Relaxed structures: I4/mmm Ba4Sb2O(101) on I-42d CuInS2(103)

1 cell of Ba4Sb2O(101) on 1 of CuInS2(103), with [010] along [010]; the film is strained by +4.8% and +4.7% in the plane and −2.2% along its normal. The learned potential PET-MAD placed the film on the substrate, for up to three pairs of terminations. DFT then relaxed up to 6 Å on each side of the interface, with the rest of the substrate held and the rest of the film rigid, and the same atoms of each slab alone.

The interface (20 Ba, 16 Cu, 16 In, 5 O, 32 S and 10 Sb atoms), relaxed in r2SCAN+rVV10:
99
Lattice="5.4971 0 0 -2.7485 9.9401 0 0 0 61.44" pbc="T T F"
S 1.48 9.697 6.937
Cu 2.813 1.105 7.722
S 1.555 6.146 7.711
Cu 0.409 8.055 8.058
In 0.388 4.387 8.739
S 1.416 2.138 8.939
In 5.398 0.118 9.035
S -1.375 8.059 9.44
Cu 2.554 6.288 9.747
S 3.955 4.421 10.279
Cu 2.846 2.458 10.743
S 4.157 0.634 11.163
In -0.02 8.569 11.446
S 1.538 6.65 11.813
In 0 4.74 12.229
S 1.374 2.693 12.523
Cu 0 0.91 12.996
S -1.534 8.935 13.38
Cu 2.748 7.02 13.764
S -1.374 5.238 14.236
In 2.748 3.19 14.531
S 4.282 1.275 14.915
In 0 9.3 15.299
S 1.374 7.253 15.593
Cu 0 5.47 16.066
S 1.215 3.555 16.45
Cu 0 1.64 16.834
S -1.374 9.798 17.306
In 2.748 7.75 17.601
S -1.215 5.835 17.985
In 2.748 3.92 18.369
S 4.123 1.873 18.663
Cu 2.748 0.09 19.136
S 1.215 8.115 19.52
Cu 0 6.2 19.904
S 1.374 4.418 20.376
In 0 2.37 20.671
S 1.534 0.455 21.055
In 2.749 8.48 21.439
S -1.374 6.433 21.733
Cu 2.748 4.65 22.206
S 3.963 2.735 22.59
Cu 2.748 0.82 22.973
S 1.374 8.978 23.446
In 0 6.93 23.741
S 1.534 5.015 24.125
In 0 3.1 24.508
S 1.374 1.053 24.803
Cu 2.748 9.21 25.276
S -1.561 7.262 25.631
Cu 2.688 5.364 26.101
S 4.091 3.582 26.524
In 2.672 1.558 26.88
S 1.558 9.645 27.142
In 0.09 7.72 27.421
S 1.285 5.566 27.972
Cu -0.048 3.699 28.378
S 1.173 1.822 28.819
Cu 5.252 0.009 29.238
S -1.432 8.157 29.291
In 3.126 5.913 29.608
S 4.306 3.925 30.369
In 2.531 2.142 30.96
S 1.03 9.921 30.988
Ba 0.46 6.667 31.427
O 2.886 6.568 31.634
Ba -2.029 9.055 32.49
Sb 1.01 2.596 33.27
Ba 3.524 4.966 33.643
Sb 0.716 7.601 34.718
Ba 3.557 1.147 35.484
Ba 0.8 4.336 36.229
O 3.55 4.346 36.231
Ba -1.95 7.51 37.086
Sb 0.807 1.08 37.976
Ba 3.548 3.572 38.694
Sb 0.799 6.07 39.416
Ba 0.805 9.576 40.304
Ba 0.8 2.813 41.163
O 3.55 2.823 41.164
Ba 3.547 5.987 42.019
Sb -1.942 9.497 42.91
Ba 3.548 2.049 43.628
Sb 0.799 4.547 44.349
Ba 0.805 8.053 45.238
Ba 0.8 1.29 46.096
O 3.55 1.3 46.098
Ba 3.547 4.464 46.953
Sb -1.942 7.974 47.843
Ba 3.548 0.526 48.562
Sb 0.799 3.024 49.283
Ba 0.805 6.749 50.251
Ba -1.944 9.596 51.01
O 0.8 9.306 51.099
Ba 3.542 3.112 51.684
Sb 3.539 6.476 52.954
Ba 0.807 9.357 53.646
Sb 0.799 1.687 53.743
Ba 0.788 4.883 54.506

The strained slab of I4/mmm Ba4Sb2O(101) alone (20 Ba, 5 O and 10 Sb atoms), relaxed in r2SCAN+rVV10:
35
Lattice="5.4971 0 0 -2.7485 9.9401 0 0 0 38.4" pbc="T T F"
Ba 0.937 5.84 7.655
O 3.238 6.546 7.921
Ba -2.028 8.791 8.889
Sb 0.852 2.641 9.391
Ba 3.619 4.836 9.926
Sb 0.723 7.614 10.76
Ba 3.526 1.27 11.62
Ba 0.8 4.343 12.468
O 3.55 4.353 12.469
Ba -1.95 7.517 13.324
Sb 0.806 1.087 14.215
Ba 3.548 3.579 14.933
Sb 0.799 6.077 15.654
Ba 0.805 9.583 16.543
Ba 0.8 2.82 17.401
O 3.55 2.83 17.403
Ba 3.547 5.994 18.258
Sb -1.942 9.504 19.148
Ba 3.548 2.056 19.866
Sb 0.799 4.554 20.588
Ba 0.805 8.059 21.476
Ba 0.8 1.297 22.335
O 3.55 1.307 22.337
Ba 3.547 4.471 23.191
Sb -1.942 7.981 24.082
Ba 3.547 0.533 24.8
Sb 0.799 3.031 25.521
Ba 0.804 6.756 26.489
Ba -1.944 9.603 27.248
O 0.8 9.313 27.337
Ba 3.542 3.119 27.922
Sb 3.539 6.483 29.192
Ba 0.807 9.363 29.884
Sb 0.799 1.694 29.982
Ba 0.787 4.89 30.745

The interface (20 Ba, 16 Cu, 16 In, 5 O, 32 S and 10 Sb atoms), relaxed in r2SCAN+rVV10:
99
Lattice="5.4971 0 0 -2.7485 9.9401 0 0 0 61.44" pbc="T T F"
S 1.615 1.602 6.618
S -1.238 7.577 7.432
In -2.329 9.812 7.568
S 4.051 3.594 8.32
In 3.095 5.795 8.547
Cu 2.523 1.773 8.644
S 1.226 9.82 9.121
Cu -0.121 7.92 9.414
S 1.232 6.123 10.074
In -0.005 3.933 10.274
S 1.545 2.067 10.711
In -0.043 0.182 11.084
S -1.378 8.098 11.361
Cu 2.752 6.288 11.811
S 3.963 4.375 12.231
Cu 2.748 2.46 12.615
S 4.123 0.678 13.088
In 0 8.57 13.383
S 1.534 6.655 13.766
In 0 4.74 14.15
S 1.374 2.693 14.445
Cu 0 0.91 14.917
S -1.534 8.935 15.301
Cu 2.748 7.02 15.685
S -1.374 5.238 16.158
In 2.748 3.19 16.452
S 4.282 1.275 16.836
In 0 9.3 17.22
S 1.374 7.253 17.515
Cu 0 5.47 17.987
S 1.215 3.555 18.371
Cu 0 1.64 18.755
S -1.374 9.798 19.228
In 2.748 7.75 19.522
S -1.215 5.835 19.906
In 2.748 3.92 20.29
S 4.123 1.873 20.584
Cu 2.748 0.09 21.057
S 1.215 8.115 21.441
Cu 0 6.2 21.825
S 1.374 4.418 22.298
In 0 2.37 22.592
S 1.534 0.455 22.976
In 2.749 8.48 23.36
S -1.374 6.433 23.654
Cu 2.748 4.65 24.127
S 3.963 2.735 24.511
Cu 2.748 0.82 24.895
S 1.374 8.978 25.367
In -0.038 6.953 25.712
S 1.559 5.063 26.043
In 0.06 3.137 26.36
S 1.305 1.009 26.641
Cu 2.725 9.154 27.238
S -1.54 7.281 27.654
Cu 2.61 5.422 28.089
S 4.103 3.619 28.348
In 2.81 1.481 28.535
S 1.524 9.53 29.177
Cu 0.51 3.725 29.571
In -0.226 7.727 29.783
S 1.28 5.76 29.911
Cu -2.161 9.862 30.53
S 1.493 1.986 30.554
Ba 3.453 4.525 31.555
Sb -1.616 8.041 32.226
Ba 3.656 0.659 32.576
Sb 0.86 3.372 33.868
Ba 0.97 6.947 34.478
O 1.032 9.659 34.97
Ba 0.942 0.128 35.204
Ba 3.662 3.411 36.152
Sb -1.784 6.825 36.95
Ba 0.957 9.318 37.668
Sb 0.957 1.875 38.389
Ba 0.963 5.381 39.278
Ba -1.79 8.558 40.136
O 0.96 8.568 40.138
Ba 3.705 1.792 40.993
Sb 3.713 5.302 41.883
Ba 0.957 7.795 42.601
Sb 0.957 0.352 43.323
Ba 0.963 3.858 44.211
Ba -1.79 7.035 45.07
O 0.96 7.045 45.071
Ba 3.705 0.269 45.926
Sb 3.713 3.779 46.817
Ba 0.957 6.271 47.535
Sb -1.792 8.769 48.256
Ba 0.963 2.334 49.145
O 0.96 5.522 50.005
Ba 3.707 5.512 50.003
Ba 0.987 8.574 50.843
Sb 3.799 2.236 51.715
Ba 0.885 5.028 52.546
Sb -1.844 7.204 53.082
Ba 1.048 1.078 53.597
O 1.256 3.331 54.531
Ba 3.553 4.045 54.821

The strained slab of I4/mmm Ba4Sb2O(101) alone (20 Ba, 5 O and 10 Sb atoms), relaxed in r2SCAN+rVV10:
35
Lattice="5.4971 0 0 -2.7485 9.9401 0 0 0 38.4" pbc="T T F"
Ba 3.702 4.923 7.646
Sb -1.79 8.144 8.395
Ba 3.708 0.534 8.532
Sb 0.954 3.363 9.199
Ba 0.958 6.752 10.434
Ba 0.959 0.251 11.133
O 3.704 0.548 11.079
Ba 3.707 3.085 11.915
Sb -1.785 6.828 12.879
Ba 0.956 9.32 13.597
Sb 0.956 1.878 14.319
Ba 0.963 5.384 15.207
Ba -1.791 8.561 16.066
O 0.959 8.571 16.067
Ba 3.704 1.795 16.922
Sb 3.712 5.305 17.813
Ba 0.956 7.798 18.531
Sb 0.956 0.355 19.252
Ba 0.963 3.861 20.141
Ba -1.791 7.038 20.999
O 0.959 7.048 21.001
Ba 3.704 0.272 21.856
Sb 3.712 3.782 22.746
Ba 0.956 6.274 23.465
Sb -1.793 8.772 24.186
Ba 0.962 2.337 25.074
O 0.959 5.525 25.934
Ba 3.706 5.515 25.933
Ba 0.986 8.577 26.773
Sb 3.798 2.239 27.644
Ba 0.884 5.031 28.476
Sb -1.845 7.207 29.012
Ba 1.048 1.081 29.527
O 1.255 3.334 30.461
Ba 3.552 4.048 30.75

The interface (20 Ba, 16 Cu, 16 In, 5 O, 32 S and 10 Sb atoms), relaxed in r2SCAN+rVV10:
99
Lattice="5.4971 0 0 -2.7485 9.9401 0 0 0 61.44" pbc="T T F"
S 1.48 9.697 6.582
Cu 2.813 1.105 7.367
S 1.555 6.146 7.356
Cu 0.409 8.055 7.703
In 0.388 4.387 8.384
S 1.416 2.138 8.584
In 5.398 0.118 8.679
S -1.375 8.059 9.085
Cu 2.554 6.288 9.391
S 3.955 4.421 9.923
Cu 2.846 2.458 10.388
S 4.157 0.634 10.808
In -0.02 8.569 11.091
S 1.538 6.65 11.458
In 0 4.74 11.873
S 1.374 2.693 12.168
Cu 0 0.91 12.641
S -1.534 8.935 13.025
Cu 2.748 7.02 13.408
S -1.374 5.238 13.881
In 2.748 3.19 14.176
S 4.282 1.275 14.56
In 0 9.3 14.943
S 1.374 7.253 15.238
Cu 0 5.47 15.711
S 1.215 3.555 16.095
Cu 0 1.64 16.478
S -1.374 9.798 16.951
In 2.748 7.75 17.246
S -1.215 5.835 17.63
In 2.748 3.92 18.013
S 4.123 1.873 18.308
Cu 2.748 0.09 18.781
S 1.215 8.115 19.165
Cu 0 6.2 19.548
S 1.374 4.418 20.021
In 0 2.37 20.316
S 1.534 0.455 20.699
In 2.749 8.48 21.083
S -1.374 6.433 21.378
Cu 2.748 4.65 21.851
S 3.963 2.735 22.234
Cu 2.748 0.82 22.618
S 1.374 8.978 23.091
In 0 6.93 23.386
S 1.534 5.015 23.769
In 0 3.1 24.153
S 1.374 1.053 24.448
Cu 2.748 9.21 24.921
S -1.557 7.272 25.263
Cu 2.697 5.383 25.751
S 4.114 3.592 26.147
In 2.73 1.549 26.462
S 1.502 9.572 26.827
In 0.048 7.572 27.125
S 1.399 5.581 27.648
Cu 0.027 3.786 27.934
S 1.259 1.902 28.413
Cu 5.451 0.014 28.757
S -1.604 7.997 28.888
S 4.21 4.293 29.764
In 2.492 6.149 29.898
In 2.861 2.271 30.334
S 4.485 0.403 30.778
Ba -0.835 8.922 31.507
Ba -0.705 4.506 32.745
Sb 1.918 2.146 32.945
Sb 1.989 6.878 32.864
Ba 4.673 0.459 34.172
Ba 2.016 4.29 35.379
O -0.757 4.716 35.446
Ba -0.757 7.07 36.154
Sb 2.01 0.839 36.988
Ba -0.746 3.331 37.706
Sb 2.002 5.828 38.428
Ba 2.008 9.334 39.316
Ba 2.003 2.572 40.175
O 4.753 2.581 40.176
Ba -0.747 5.746 41.031
Sb -0.739 9.256 41.922
Ba 4.751 1.808 42.64
Sb 2.002 4.306 43.361
Ba 2.008 7.811 44.25
Ba 2.003 1.049 45.108
O 4.753 1.058 45.11
Ba -0.747 4.223 45.965
Sb -0.739 7.733 46.855
Ba 4.751 0.285 47.573
Sb 2.002 2.782 48.295
Ba 2.008 6.288 49.183
Ba -0.745 9.466 50.042
O 2.005 9.475 50.043
Ba 4.78 2.588 50.881
Sb -0.653 6.189 51.753
Ba 1.93 8.982 52.584
Sb 1.949 1.218 53.12
Ba 2.094 5.032 53.635
O 2.301 7.285 54.57
Ba -0.899 7.998 54.859
